Relaxed structures: Aea2 Si2CN4(100) on Pm-3m CsPbF3(110)

2 cells of Si2CN4(100) on 2 of CsPbF3(110), with [001] along [001]; the film is strained by −0.7% and −2.6% in the plane and +2.4% along its normal. The learned potential PET-MAD placed the film on the substrate, for up to three pairs of terminations. DFT then relaxed up to 6 Å on each side of the interface, with the rest of the substrate held and the rest of the film rigid, and the same atoms of each slab alone.

The interface (14 C, 12 Cs, 36 F, 56 N, 12 Pb and 28 Si atoms), relaxed in r2SCAN+rVV10:
158
Lattice="4.8015 0 0 0 13.5806 0 0 0 51.2" pbc="T T F"
F 2.4 2.374 6.862
F 2.4 9.165 6.862
Pb 2.396 0.246 7.585
Pb 2.396 7.036 7.585
Cs 4.8 3.562 7.879
Cs 4.8 10.352 7.879
F 0.002 0.367 7.971
F 0.002 7.157 7.971
F 2.386 5.195 9.294
F 2.386 11.985 9.294
F 2.399 1.35 9.506
F 2.399 8.141 9.506
Cs 0.004 0.016 11.027
Pb 2.408 3.43 10.977
Cs 0.004 6.806 11.027
Pb 2.408 10.22 10.977
F 0.018 3.486 11.183
F 0.018 10.277 11.183
F 2.401 1.698 12.664
F 2.401 5.093 12.664
F 2.401 8.488 12.664
F 2.401 11.883 12.664
F 0 0 14.362
Pb 2.401 0 14.362
Cs 0 3.395 14.362
F 0 6.79 14.362
Pb 2.401 6.79 14.362
Cs 0 10.185 14.362
F 2.401 1.698 16.059
F 2.401 5.093 16.059
F 2.401 8.488 16.059
F 2.401 11.883 16.059
Cs 0 0 17.757
F 0 3.395 17.757
Pb 2.401 3.395 17.757
Cs 0 6.79 17.757
F 0 10.185 17.757
Pb 2.401 10.185 17.757
F 2.401 1.698 19.454
F 2.401 5.093 19.454
F 2.401 8.488 19.454
F 2.401 11.883 19.454
F 0.226 0.31 20.83
F 4.619 7.083 20.891
Pb 2.562 0.082 21.084
Cs 0.064 3.537 21.094
Pb 2.257 6.88 21.149
Cs 4.727 10.259 21.064
F 2.709 1.941 22.587
F 1.986 8.69 22.675
F 1.92 11.935 22.959
F 2.861 5.139 23.067
Cs 0.409 0.607 23.945
F 0.237 3.425 24.047
F 4.489 10.38 23.97
Cs 4.204 7.495 24.295
Pb 2.866 3.625 24.686
Pb 1.819 10.519 24.663
F 1.1 5.549 25.408
F 3.395 12.493 25.46
N 3.358 5.259 26.561
N 0.929 11.915 26.564
Si 1.835 5.872 26.819
N 1.675 7.575 26.842
Si 4.243 12.6 26.845
N 4.257 0.717 27.017
C 4.121 1.817 27.506
C 1.637 8.609 27.488
N 3.973 2.926 27.948
Si 4.105 4.648 27.935
Si 1.683 11.398 27.973
N 0.96 5.092 28.069
N 1.575 9.664 28.056
N 3.341 11.831 28.085
N 3.377 5.201 29.417
N 0.958 11.992 29.429
Si 1.697 4.95 29.627
Si 4.082 11.724 29.646
N 1.334 1.08 29.827
N 3.736 7.866 29.822
C 1.382 2.259 30.076
C 3.783 9.04 30.094
N 1.358 3.439 30.318
N 3.76 10.217 30.357
Si 4.091 6.343 30.486
Si 1.683 13.139 30.487
N 0.975 6.108 30.673
N 3.368 12.897 30.676
N 3.361 6.214 32.047
N 0.96 13.004 32.047
Si 1.697 6.585 32.164
Si 4.098 13.375 32.164
N 3.816 1.423 32.428
N 1.415 8.213 32.428
C 3.842 2.567 32.752
C 1.441 9.357 32.752
N 3.799 3.712 33.072
N 1.398 10.502 33.072
Si 4.097 5.337 33.327
Si 1.696 12.127 33.327
N 0.961 5.704 33.439
N 3.362 12.494 33.439
N 3.356 5.71 34.837
N 0.955 12.5 34.837
Si 1.693 5.338 34.953
Si 4.093 12.128 34.953
N 1.399 3.711 35.212
N 3.8 10.501 35.212
C 1.437 2.566 35.533
C 3.838 9.356 35.533
N 1.41 1.423 35.866
N 3.811 8.214 35.866
Si 4.097 6.585 36.114
Si 1.696 13.376 36.114
N 0.96 6.219 36.23
N 3.361 13.009 36.23
N 3.361 6.214 37.625
N 0.96 13.004 37.625
Si 1.697 6.585 37.742
Si 4.098 13.375 37.742
N 3.816 1.423 38.005
N 1.415 8.213 38.005
C 3.842 2.567 38.33
C 1.441 9.357 38.33
N 3.799 3.712 38.649
N 1.398 10.502 38.649
Si 4.097 5.337 38.905
Si 1.696 12.127 38.905
N 0.961 5.704 39.017
N 3.362 12.494 39.017
N 3.348 5.787 40.383
N 0.947 12.577 40.383
Si 1.694 5.36 40.538
Si 4.095 12.15 40.538
N 1.47 3.705 40.869
N 3.871 10.496 40.869
C 1.442 2.581 41.286
C 3.843 9.372 41.286
N 1.353 1.459 41.721
Si 4.077 6.588 41.728
N 3.754 8.249 41.721
Si 1.676 13.378 41.728
N 0.957 6.263 41.801
N 3.358 13.054 41.801
N 3.328 5.859 43.125
N 0.928 12.65 43.125
Si 1.65 6.125 43.423
Si 4.051 12.915 43.423
Si 4.238 4.662 43.903
Si 1.837 11.453 43.903
N 3.419 3.225 44.041
N 1.019 10.015 44.041
C 3.718 2.041 44.097
C 1.317 8.831 44.097
N 3.909 0.871 44.168
N 1.508 7.662 44.168
N 0.958 4.919 44.328
N 3.359 11.709 44.328

The strained slab of Aea2 Si2CN4(100) alone (14 C, 56 N and 28 Si atoms), relaxed in r2SCAN+rVV10:
98
Lattice="4.8015 0 0 0 13.5806 0 0 0 30.72" pbc="T T F"
N 0.954 0.199 6.558
N 3.354 6.989 6.557
N 3.43 1.899 6.749
N 3.896 4.264 6.72
N 1.029 8.689 6.747
N 1.495 11.055 6.72
C 3.705 3.088 6.753
C 1.304 9.878 6.752
Si 4.228 0.464 6.953
Si 1.827 7.254 6.952
Si 4.047 5.794 7.476
Si 1.646 12.584 7.476
N 0.927 6.073 7.77
N 3.328 12.863 7.771
N 3.355 5.657 9.092
N 0.954 12.448 9.092
N 1.337 3.674 9.16
Si 1.673 5.335 9.165
N 3.738 10.464 9.16
Si 4.074 12.125 9.166
C 1.432 2.552 9.605
C 3.833 9.342 9.605
N 1.47 1.426 10.023
N 3.871 8.216 10.023
Si 4.09 6.56 10.356
Si 1.689 13.351 10.356
N 0.945 6.137 10.509
N 3.346 12.927 10.509
N 3.354 6.207 11.874
N 0.954 12.998 11.874
Si 1.69 6.579 11.991
Si 4.091 13.369 11.991
N 3.81 1.416 12.255
N 1.409 8.206 12.255
C 3.836 2.56 12.579
C 1.435 9.35 12.579
N 3.793 3.705 12.899
N 1.392 10.495 12.899
Si 4.09 5.331 13.155
Si 1.69 12.121 13.155
N 0.955 5.697 13.267
N 3.355 12.487 13.267
N 3.349 5.704 14.664
N 0.949 12.494 14.664
Si 1.687 5.331 14.78
Si 4.087 12.121 14.78
N 1.393 3.704 15.039
N 3.794 10.495 15.039
C 1.431 2.559 15.36
C 3.832 9.35 15.36
N 1.404 1.417 15.693
N 3.804 8.207 15.693
Si 4.09 6.579 15.942
Si 1.69 13.369 15.942
N 0.953 6.213 16.058
N 3.354 13.003 16.058
N 3.354 6.207 17.452
N 0.954 12.998 17.452
Si 1.69 6.579 17.569
Si 4.091 13.369 17.569
N 3.81 1.416 17.833
N 1.409 8.206 17.833
C 3.836 2.56 18.157
C 1.435 9.35 18.157
N 3.793 3.705 18.477
N 1.392 10.495 18.477
Si 4.09 5.331 18.732
Si 1.69 12.121 18.732
N 0.955 5.697 18.845
N 3.355 12.487 18.845
N 3.342 5.78 20.21
N 0.941 12.571 20.21
Si 1.688 5.353 20.366
Si 4.088 12.144 20.366
N 1.464 3.699 20.696
N 3.865 10.489 20.696
C 1.436 2.575 21.113
C 3.836 9.365 21.113
N 1.347 1.452 21.549
N 3.748 8.243 21.549
N 0.951 6.257 21.628
Si 4.07 6.581 21.555
N 3.351 13.047 21.628
Si 1.67 13.371 21.555
N 3.322 5.853 22.953
N 0.921 12.643 22.953
Si 1.644 6.118 23.25
Si 4.044 12.909 23.25
Si 4.232 4.656 23.73
Si 1.831 11.446 23.73
C 3.711 2.034 23.924
N 3.413 3.218 23.868
C 1.311 8.825 23.924
N 1.012 10.008 23.868
N 3.902 0.865 23.996
N 1.502 7.655 23.996
N 0.952 4.912 24.155
N 3.352 11.703 24.155
